Relaxed point defects in Ca5TlPd2 (I4/mcm)

Each is one defect in a periodic cell, named by the atoms that it adds and removes. Nearby atoms may have rearranged, and its site needn't be the most stable one. Unless it was free, the lattice is the bulk crystal's, which may come from another functional.

One interstitial H atom (Ca10HPd4Tl2), relaxed in r2SCAN with the lattice free:
17
Lattice="-7.9312 0 -0.0001 0 -7.9312 0 11.8967 11.8968 7.0542" pbc="T T T"
Pd -2.944 -6.911 0.054
Pd -4.966 -1.002 0.054
Ca -2.63 -1.316 1.934
Ca 2.651 1.335 1.935
Ca 1.257 -2.71 2.013
Ca -1.236 2.728 2.013
Tl 0.01 0.009 3.526
H 0.01 3.975 3.526
Tl 3.976 3.975 3.526
Ca 1.257 2.728 5.04
Ca 6.695 5.221 5.04
Ca 5.302 1.335 5.118
Ca 2.651 6.615 5.118
Pd 4.987 6.929 6.999
Pd 10.896 8.952 6.999
Ca 3.976 3.975 7.053
Ca 7.942 7.94 7.053
